Relaxed surfaces of V5Ge (Cmmm)

Miller indices refer to the conventional cell with roughly a = 4.1 Å, b = 12.2 Å, c = 3.1 Å. A slab's termination, or an adsorbate's site, needn't be the most stable one. Unless it was free, the lattice is the bulk crystal's, which may come from another functional.

A (131) slab (5 Ge and 25 V atoms), relaxed in PBEsol:
30
Lattice="5.1566 0 0 0.2243 7.1624 0 0 0 23.1219" pbc="T T F"
Ge 1.003 5.859 7.058
V 4.242 0.937 7.371
V 5.092 3.332 7.441
V 2.488 3.505 7.424
V 3.544 5.848 7.409
V 1.684 1.121 7.474
V 3.302 2.167 9.389
V 1.622 4.591 9.387
V 2.606 6.905 9.419
V 5.184 6.991 9.437
V 0.717 2.236 9.473
Ge 4.214 4.611 9.498
V 1.423 0.839 11.497
V 0.706 5.638 11.513
V 4.002 0.967 11.609
Ge 2.354 3.302 11.561
V 4.932 3.302 11.561
V 3.285 5.766 11.625
Ge 0.494 1.994 13.624
V 3.991 4.369 13.649
V 3.086 2.014 13.735
V 1.405 4.438 13.733
V 4.905 6.776 13.685
V 2.326 6.862 13.703
V 3.024 5.484 15.648
V 1.164 0.757 15.713
V 2.22 3.099 15.698
V 4.773 3.272 15.681
V 0.466 5.668 15.751
Ge 3.705 0.745 16.064

A (010) slab (3 Ge and 15 V atoms), relaxed in PBEsol with the first 6 atoms held:
18
Lattice="3.104 0 0 0 4.1178 0 0 0 30.9494" pbc="T T F"
Ge 1.552 0 13.402
V 0 2.059 13.402
V 1.552 2.059 15.378
V 0 0 15.527
V 0 2.059 17.399
V 1.552 0 17.548
V 0 0 7.341
Ge 1.552 2.059 7.369
V 1.552 0 9.227
V 0 2.059 9.467
V 0 0 11.281
V 1.552 2.059 11.439
V 0 0 19.543
Ge 1.552 2.059 19.503
V 1.552 0 21.525
V 0 2.059 21.637
V 0 0 23.484
V 1.552 2.059 23.561

A (100) slab (5 Ge and 25 V atoms), relaxed in PBEsol:
30
Lattice="3.104 0 0 0 12.2436 0 0 0 22.7955" pbc="T T F"
V 0 0 7.276
Ge 1.552 6.122 7.33
V 1.552 1.926 7.357
V 0 3.953 7.36
V 0 8.291 7.36
V 1.552 10.317 7.357
V 0 2.079 9.32
V 1.552 4.125 9.294
V 1.552 8.118 9.294
V 0 10.165 9.32
Ge 1.552 0 9.351
V 0 6.122 9.392
V 0 0 11.398
V 1.552 1.977 11.398
V 0 4.01 11.398
Ge 1.552 6.122 11.398
V 0 8.234 11.398
V 1.552 10.266 11.398
Ge 1.552 0 13.444
V 0 6.122 13.404
V 0 2.079 13.476
V 1.552 4.125 13.502
V 1.552 8.118 13.502
V 0 10.165 13.476
V 1.552 1.926 15.438
V 0 3.953 15.435
V 0 8.291 15.435
V 1.552 10.317 15.438
V 0 0 15.52
Ge 1.552 6.122 15.465

A (111) slab (5 Ge and 25 V atoms), relaxed in PBEsol:
30
Lattice="5.1566 0 0 -1.6441 6.246 0 0 0 25.9228" pbc="T T F"
V 1.859 1.842 7.522
V 4.246 1.585 7.56
Ge -0.784 5.702 7.898
V 1.755 5.724 8.114
V 3.243 3.47 8.899
V 0.699 3.555 8.926
V 2.394 1.187 9.736
V -0.171 1.273 9.738
V -0.21 5.214 10.494
Ge 2.375 5.277 10.541
V 1.432 2.965 11.33
V 3.999 3.081 11.364
V 0.496 0.704 12.139
V 3.07 0.853 12.163
Ge 0.486 4.771 12.961
V 3.064 4.771 12.961
V -0.455 2.442 13.76
V 2.119 2.591 13.783
V 3.773 0.214 14.559
V 1.183 0.331 14.593
V 1.181 4.327 15.429
Ge 3.753 4.265 15.382
V 2.786 2.022 16.185
V 0.221 2.108 16.187
V 0.272 5.986 16.997
V 2.885 6.071 17.024
V -0.784 3.817 17.808
Ge 1.755 3.84 18.025
V 0.756 1.453 18.401
V 3.526 1.71 18.363

A (171) slab (8 Ge and 40 V atoms), relaxed in PBEsol:
48
Lattice="5.1566 0 0 -1.1954 10.6178 0 0 0 25.622" pbc="T T F"
V 4.27 0.102 7.518
V 1.56 0.182 7.595
Ge 2.844 6.759 7.79
V 0.207 6.59 7.93
V -0.097 2.206 8.298
V 2.463 2.273 8.401
V 1.195 8.703 8.767
V 3.841 8.848 8.809
V 3.472 4.543 9.113
Ge 0.915 4.51 9.181
V 3.311 0.313 9.694
V 0.72 0.375 9.825
V -0.701 6.681 10.089
V 1.837 6.75 10.224
V 1.651 2.556 10.666
Ge 4.225 2.571 10.707
V 0.245 8.876 11.128
V 2.819 8.957 11.198
V 2.585 4.675 11.524
V 0.011 4.759 11.696
Ge 2.37 0.522 12.103
V 4.949 0.495 12.134
V 3.513 6.831 12.463
V 0.938 6.914 12.619
V 0.706 2.662 13.003
V 3.287 2.745 13.159
Ge -0.725 9.054 13.519
V 1.852 9.081 13.488
V 1.633 4.817 13.926
V 4.216 4.901 14.098
V 3.982 0.619 14.424
V 1.399 0.7 14.494
Ge 2.576 7.005 14.915
V -0.007 7.02 14.956
V -0.193 2.826 15.398
V 2.345 2.896 15.533
V 0.924 9.201 15.797
V 3.49 9.263 15.928
Ge 0.729 5.066 16.441
V 3.329 5.033 16.509
V 2.96 0.729 16.813
V 0.449 0.873 16.855
V -0.819 7.303 17.221
V 1.741 7.371 17.324
V 1.437 2.986 17.692
Ge 3.956 2.818 17.832
V 0.085 9.394 18.027
V 2.531 9.474 18.104

A (121) slab (9 Ge and 45 V atoms), relaxed in PBEsol:
54
Lattice="5.1566 0 0 -1.4198 13.2092 0 0 0 24.5643" pbc="T T F"
V 4.167 1.21 7.546
Ge -0.641 12.224 7.489
V 1.798 1.455 7.552
V 1.895 12.252 7.797
V 3.479 9.797 8.237
V 0.854 9.951 8.183
V 2.624 7.41 8.512
Ge 4.355 5.183 8.563
V 0.072 7.617 8.573
V 1.742 5.195 8.827
V 3.21 2.818 9.194
V 0.673 2.898 9.24
V 2.349 0.437 9.638
V 4.937 0.525 9.632
V -0.025 11.325 9.957
Ge 2.566 11.386 10.054
V 1.677 8.94 10.323
V -0.906 9.02 10.398
V 0.767 6.542 10.711
V 3.348 6.633 10.727
V -0.214 4.264 11.06
Ge 2.372 4.288 11.15
V 1.415 1.885 11.498
V 3.974 2.003 11.576
V -0.957 12.731 11.884
V 1.621 12.876 11.964
Ge 0.71 10.418 12.282
V 3.288 10.418 12.282
V -0.202 7.961 12.6
V 2.377 8.106 12.68
V 4.022 5.625 12.988
V 1.425 5.743 13.067
Ge 0.468 3.34 13.414
V 3.054 3.364 13.504
V 4.648 0.995 13.838
V 2.072 1.086 13.854
V 2.326 11.817 14.166
V -0.258 11.897 14.242
Ge 4.01 9.451 14.511
V 1.445 9.512 14.607
V 3.06 7.103 14.933
V 0.49 7.191 14.926
V 2.167 4.73 15.325
V -0.37 4.81 15.371
V 1.097 2.433 15.737
V 2.768 0.011 15.992
Ge 3.642 2.444 16.001
V 0.216 0.218 16.053
V 3.097 11.04 16.327
V 0.566 10.886 16.381
V -0.475 8.585 16.767
V 1.042 6.173 17.012
V 3.829 6.418 17.019
Ge 2.061 8.613 17.075

A (021) slab (5 Ge and 25 V atoms), relaxed in PBEsol with the first 11 atoms held:
30
Lattice="4.1178 0 0 2.0589 6.8638 0 0 0 27.9319" pbc="T T F"
V 2.059 2.653 11.856
V 2.059 0.188 12.347
V 4.118 4.548 12.817
Ge 4.118 1.951 13.24
V 2.059 6.217 13.663
V 2.059 3.713 14.134
V 2.059 1.249 14.624
V 4.118 5.648 15.115
V 4.118 3.144 15.585
Ge 4.118 0.547 16.009
V 2.059 4.814 16.432
V 2.059 0.763 7.562
Ge 4.118 5.008 7.612
V 4.118 2.313 8.186
V 2.059 6.534 8.565
V 2.059 3.961 8.895
V 2.059 1.605 9.658
V 4.118 5.976 10.032
Ge 4.118 3.425 10.45
V 4.118 0.777 10.939
V 2.059 5.109 11.31
V 2.059 2.28 16.887
V 4.118 6.701 17.423
V 4.118 4.213 17.847
V 4.118 1.659 18.322
Ge 2.059 5.972 18.95
V 2.059 3.427 19.105
V 2.059 0.929 19.529
V 4.118 4.886 20.196
V 4.118 2.913 20.391

A (241) slab (14 Ge and 70 V atoms), relaxed in PBEsol:
84
Lattice="7.4495 0 0 2.8973 14.036 0 0 0 25.0367" pbc="T T F"
Ge 7.482 1.25 7.391
V 9.184 13.126 7.792
V 7.766 6.205 7.858
V 6.519 3.819 7.995
V 7.847 10.888 7.997
V 5.158 1.754 8.141
V 6.675 8.704 8.196
V 5.43 6.658 8.332
V 6.844 13.676 8.304
Ge 4.112 9.129 8.55
Ge 2.66 2.134 8.613
V 4.163 4.445 8.586
V 5.602 11.415 8.577
V 4.367 13.841 9.01
V 2.904 6.887 9.083
V 1.636 4.721 9.3
V 3.078 11.688 9.267
V 9.198 9.494 9.412
V 7.757 2.575 9.504
V 6.447 0.369 9.788
V 7.912 7.393 9.841
V 6.645 5.162 10.01
V 8.077 12.174 9.982
Ge 5.318 2.929 10.336
Ge 6.786 9.95 10.35
V 3.983 0.723 10.55
V 5.431 7.759 10.559
V 4.198 5.525 10.784
V 5.647 12.535 10.775
V 4.343 10.397 10.939
V 2.893 3.388 10.966
V 1.594 1.233 11.224
V 3.033 8.251 11.212
V 1.767 6.029 11.503
V 3.206 13.06 11.469
Ge 7.928 3.765 11.817
Ge 9.363 10.777 11.758
V 6.62 1.506 12.076
V 8.064 8.525 12.093
V 6.786 6.336 12.336
V 8.244 13.359 12.32
V 5.484 4.19 12.51
V 6.932 11.217 12.526
V 4.173 2.048 12.717
V 5.631 9.072 12.7
V 4.353 6.883 12.944
V 5.797 13.901 12.961
Ge 4.488 11.642 13.219
Ge 3.054 4.63 13.279
V 3.2 9.378 13.534
V 1.761 2.347 13.567
V 0.476 0.138 13.813
V 1.934 7.156 13.825
V 8.073 5.011 14.098
V 9.524 12.019 14.071
V 6.77 2.872 14.262
V 8.219 9.883 14.253
V 5.536 0.649 14.486
V 6.985 7.649 14.478
Ge 5.631 5.458 14.687
Ge 7.098 12.478 14.701
V 5.772 10.245 15.027
V 4.339 3.233 15.054
V 3.073 1.003 15.248
V 4.505 8.015 15.195
V 4.66 12.832 15.532
V 3.219 5.914 15.624
V 3.331 10.687 15.737
V 1.889 3.719 15.77
V 0.6 1.566 16.027
V 2.063 8.52 15.954
Ge 9.756 13.273 16.423
V 6.814 3.993 16.46
Ge 8.305 6.278 16.487
V 8.254 10.962 16.451
V 5.572 1.731 16.733
V 6.987 8.749 16.705
V 5.741 6.704 16.841
V 7.259 13.653 16.896
V 4.57 4.52 17.039
V 5.898 11.589 17.042
V 3.233 2.282 17.245
V 4.65 9.203 17.178
Ge 2.037 0.122 17.646

A (191) slab (9 Ge and 45 V atoms), relaxed in PBEsol with the first 24 atoms held:
54
Lattice="5.1566 0 0 0.673 12.7236 0 0 0 25.4066" pbc="T T F"
V 2.093 10.301 10.84
V 1.644 1.859 10.914
Ge 4.222 1.859 10.914
V 4.447 6.069 10.858
V 1.868 6.141 10.988
V 4.671 10.372 10.971
V 5.381 8.128 12.033
V 2.578 3.896 12.05
Ge 3.027 12.41 12.107
V 5.605 12.41 12.107
V 5.157 3.968 12.181
V 2.803 8.2 12.164
V 0.71 1.723 13.243
V 3.513 5.955 13.226
Ge 1.159 10.237 13.3
V 3.737 10.237 13.3
V 3.288 1.795 13.374
V 0.934 6.027 13.356
V 1.644 3.782 14.418
V 4.671 12.274 14.436
V 4.222 3.854 14.549
V 1.868 8.064 14.492
Ge 4.447 8.064 14.492
V 2.093 12.346 14.566
Ge 4.724 8.57 7.348
V 2.103 8.344 7.484
V 4.934 12.542 7.481
V 2.204 12.62 7.574
V 5.075 1.836 8.503
V 5.304 6.314 8.545
V 3.047 10.389 8.504
V 2.482 1.894 8.643
Ge 2.761 6.186 8.569
V 5.69 10.542 8.571
Ge 0.958 4.052 9.646
V 1.16 8.233 9.644
V 3.535 3.995 9.669
V 3.966 12.492 9.659
V 3.727 8.302 9.783
V 1.38 12.548 9.805
V 4.865 1.553 15.648
V 2.816 10.126 15.591
V 2.344 1.68 15.722
Ge 2.542 5.914 15.726
V 5.379 10.155 15.697
V 5.137 5.871 15.771
V 3.341 3.713 16.722
V 1.013 8.112 16.751
V 3.769 12.207 16.792
Ge 0.689 3.546 16.855
V 3.572 8.141 16.895
V 1.199 12.185 16.864
V 1.95 10.133 17.825
V 4.448 10.235 17.869

A (151) slab (12 Ge and 60 V atoms), relaxed in PBEsol:
72
Lattice="5.1566 0 0 -0.9711 17.4213 0 0 0 25.012" pbc="T T F"
Ge 2.667 0.196 7.249
V 0.037 0.072 7.459
V 0.919 2.204 7.904
V 3.563 2.422 8.038
V 3.077 10.935 8.036
V 0.351 11.029 8.116
V 1.765 4.514 8.528
V 4.331 4.68 8.543
V 3.898 13.168 8.481
V 1.305 13.266 8.586
Ge 2.837 7 8.778
V 2.271 15.636 8.913
V 0.226 6.873 9.024
Ge -0.284 15.615 9.001
V 4.23 0.497 9.566
V 1.208 9.161 9.566
V 3.83 9.26 9.571
V 1.628 0.574 9.655
V 2.128 11.522 10.147
V 0.007 2.882 10.159
V 2.578 2.936 10.238
V -0.467 11.597 10.264
V 3.499 5.24 10.738
Ge 0.934 5.23 10.829
V 0.462 13.902 10.759
Ge 3.034 13.939 10.778
V 4.463 7.455 11.272
V 1.38 16.158 11.263
V 1.876 7.555 11.351
V 3.961 16.277 11.426
V 3.282 1.05 11.852
V 0.243 9.73 11.875
V 0.712 1.15 11.981
V 2.816 9.827 11.976
V 1.622 3.435 12.514
Ge 4.198 3.444 12.503
Ge 1.182 12.108 12.509
V 3.759 12.117 12.498
V 2.565 5.725 13.036
V -0.487 14.402 13.031
V -0.018 5.822 13.137
V 2.099 14.502 13.16
V 0.449 16.697 13.586
V 3.505 7.997 13.661
V 0.918 8.097 13.74
V 3.03 16.815 13.749
Ge 2.346 1.613 14.234
Ge 4.447 10.322 14.183
V 4.919 1.65 14.253
V 1.882 10.312 14.274
V 0.691 3.955 14.748
V 2.803 12.616 14.774
V 3.253 4.03 14.865
V 0.218 12.67 14.853
V 1.551 6.292 15.441
V 4.173 6.391 15.446
V 3.753 14.978 15.357
V 1.151 15.055 15.446
V -0.002 8.679 15.988
Ge -0.463 17.358 16.011
V 2.139 17.337 16.099
Ge 2.544 8.552 16.234
V 4.076 2.286 16.426
V 1.483 2.384 16.531
V 1.05 10.872 16.469
V 3.616 11.038 16.484
V -0.126 4.523 16.896
V 2.303 4.617 16.976
V 1.818 13.13 16.974
V -0.695 13.348 17.108
V 0.187 15.48 17.553
Ge 2.714 15.356 17.763

A (001) slab (5 Ge and 25 V atoms), relaxed in PBEsol with the first 12 atoms held:
30
Lattice="4.1178 0 0 2.0589 6.1218 0 0 0 28.528" pbc="T T F"
Ge 2.059 0 11.936
V 4.118 1.976 11.936
V 2.059 4.146 11.936
V 0 0 13.488
V 2.059 2.125 13.488
V 4.118 3.997 13.488
Ge 2.059 0 15.04
V 4.118 1.976 15.04
V 2.059 4.146 15.04
V 0 0 16.592
V 2.059 2.125 16.592
V 4.118 3.997 16.592
V 0 0 7.283
V 2.059 2.217 7.394
V 4.118 3.904 7.394
Ge 2.059 0 8.76
V 4.118 1.957 8.836
V 2.059 4.164 8.836
V 0 0 10.376
V 2.059 2.096 10.384
V 4.118 4.026 10.384
Ge 2.059 0 18.149
V 4.118 1.984 18.156
V 2.059 4.137 18.156
V 0 0 19.686
V 2.059 2.092 19.723
V 4.118 4.03 19.723
V 4.118 1.82 21.108
V 2.059 4.302 21.108
Ge 2.059 0 21.394

A (261) slab (16 Ge and 80 V atoms), relaxed in PBEsol:
96
Lattice="8.6964 0 0 -2.8471 13.7028 0 0 0 25.0659" pbc="T T F"
V -2.744 13.684 7.532
V 2.778 0.078 7.589
V 5.803 6.982 7.658
Ge 4.465 11.515 7.858
Ge 1.465 4.681 7.955
V -1.497 11.825 7.955
V 7.29 4.868 8.123
V 4.234 4.96 8.075
V 1.576 11.663 8.112
V 2.939 2.745 8.636
V -0.042 2.812 8.571
V 5.718 2.97 8.584
V 2.858 9.744 8.584
V -0.025 9.837 8.606
V 5.883 9.574 8.713
Ge 1.447 7.628 9.123
V 4.291 7.646 9.25
V 1.376 0.813 9.31
V 4.342 0.796 9.299
Ge 7.178 0.818 9.266
V -1.42 7.643 9.299
V -0.002 5.606 9.818
V 2.963 12.447 9.824
V 2.92 5.589 9.881
V 5.773 5.623 9.876
V 0.039 12.476 9.876
V 5.816 12.457 9.961
V 1.357 3.588 10.506
V 4.296 10.45 10.526
V 4.359 3.59 10.583
Ge 7.247 3.583 10.583
V -1.4 10.446 10.596
Ge 1.486 10.437 10.609
V 2.837 1.589 11.185
V 5.719 1.595 11.201
V -0.022 8.43 11.176
V 5.745 8.46 11.232
V -0.001 1.558 11.311
V 2.938 8.404 11.263
V 1.387 6.441 11.788
V 4.301 13.292 11.821
V 4.382 6.418 11.925
Ge 7.239 6.401 11.873
V -1.386 13.245 11.943
Ge 1.497 13.233 11.876
V 2.797 4.449 12.471
V 5.763 4.401 12.525
V 0.009 11.247 12.541
V 5.745 11.283 12.49
V 0.026 4.365 12.576
V 2.975 11.2 12.595
V 7.158 2.403 13.123
V 1.39 9.23 13.141
V 1.471 2.357 13.245
Ge 4.275 2.416 13.19
Ge -1.467 9.247 13.193
V 4.385 9.208 13.278
V -0.077 0.388 13.755
V 0.027 7.189 13.834
V 2.834 7.245 13.803
V 2.9 0.351 13.865
V 5.782 0.357 13.881
V 5.793 7.219 13.889
V 1.476 5.199 14.54
Ge 4.286 5.212 14.457
V 7.172 5.203 14.47
Ge -1.475 12.066 14.483
V 1.412 12.058 14.483
V 4.414 12.061 14.56
V -0.044 3.192 15.105
V 2.809 3.201 15.242
V 5.733 3.173 15.19
V -0.001 10.026 15.19
V 5.774 10.042 15.248
V 2.852 10.059 15.185
Ge 1.441 1.127 15.8
V 4.277 1.15 15.767
V 7.243 1.133 15.756
V -1.505 8.006 15.767
V 1.481 8.002 15.816
Ge 4.325 8.021 15.943
V -0.111 6.075 16.353
V 2.833 12.904 16.43
V 5.797 5.811 16.46
V 2.914 5.905 16.482
V 0.054 12.678 16.482
V 5.813 12.837 16.495
V -1.518 10.78 16.943
V 4.196 3.985 16.954
V 1.538 10.688 16.991
V 7.269 3.824 17.111
Ge 4.306 10.967 17.111
Ge 1.307 4.134 17.207
V -0.032 8.667 17.408
V 5.841 1.868 17.476
V -0.181 1.965 17.534
